Relaxed structures: I4/mmm In(001) on I4/mmm Mn2Au(103)

4 cells of In(001) on 2 of Mn2Au(103), with [100] along [010]; the film is strained by +0.0% and −1.5% in the plane and +2.0% along its normal. The learned potential PET-MAD placed the film on the substrate, for up to three pairs of terminations. DFT then relaxed up to 6 Å on each side of the interface, with the rest of the substrate held and the rest of the film rigid, and the same atoms of each slab alone.

The interface (Au12In20Mn24), relaxed in r2SCAN+rVV10:
56
Lattice="3.3062 0 0 0 13.0321 0 0 0 35.84" pbc="T T F"
Mn 0 3.882 6.634
Au 1.653 6.065 6.647
Mn 1.653 10.398 6.634
Au 0 12.581 6.647
Mn 1.653 1.732 6.66
Mn 0 8.248 6.66
Mn 0 1.366 8.779
Au 1.653 3.549 8.792
Mn 0 5.732 8.805
Mn 1.653 7.882 8.779
Au 0 10.065 8.792
Mn 1.653 12.248 8.805
Au 1.653 1.033 10.936
Mn 0 3.216 10.949
Mn 1.653 5.366 10.923
Au 0 7.549 10.936
Mn 1.653 9.732 10.949
Mn 0 11.882 10.923
Mn 0 0.697 13.087
Mn 1.653 2.852 13.066
Au 0 5.036 13.079
Mn 1.653 7.212 13.089
Mn 0 9.369 13.059
Au 1.653 11.552 13.078
Mn 1.654 0.33 15.211
Au 0.001 2.505 15.22
Mn 1.653 4.69 15.226
Mn 0 6.845 15.228
Au 1.653 9.026 15.207
Mn 0 11.204 15.225
Mn 3.305 4.336 17.308
Mn 3.305 8.718 17.336
Mn 1.653 10.844 17.328
Au 0.001 13.012 17.343
Mn 1.653 2.207 17.37
Au 1.652 6.495 17.38
In 3.306 1.658 19.638
In 1.645 4.535 19.591
In 1.644 8.339 19.604
In 0 11.2 19.616
In 1.833 6.453 21.891
In 3.258 12.965 22.133
In 3.275 3.36 22.167
In 3.28 9.58 22.172
In 1.598 1.598 24.486
In 1.598 4.856 24.486
In 1.598 8.114 24.486
In 1.598 11.372 24.486
In 3.251 3.219 26.854
In 3.251 6.477 26.854
In 3.251 9.735 26.854
In 3.251 12.993 26.854
In 1.598 1.594 29.239
In 1.598 4.852 29.239
In 1.598 8.11 29.239
In 1.598 11.368 29.239

The strained slab of I4/mmm In(001) alone (In20), relaxed in r2SCAN+rVV10:
20
Lattice="3.3062 0 0 0 13.0321 0 0 0 23.04" pbc="T T F"
In 1.564 1.603 6.682
In 1.564 4.861 6.682
In 1.564 8.119 6.682
In 1.564 11.377 6.682
In 3.218 3.232 9.127
In 3.218 6.49 9.127
In 3.218 9.748 9.127
In 3.218 13.006 9.127
In 1.566 1.604 11.52
In 1.566 4.862 11.52
In 1.566 8.12 11.52
In 1.566 11.378 11.52
In 3.219 3.224 13.888
In 3.219 6.483 13.888
In 3.219 9.741 13.888
In 3.219 12.999 13.888
In 1.566 1.6 16.273
In 1.566 4.858 16.273
In 1.566 8.116 16.273
In 1.566 11.374 16.273
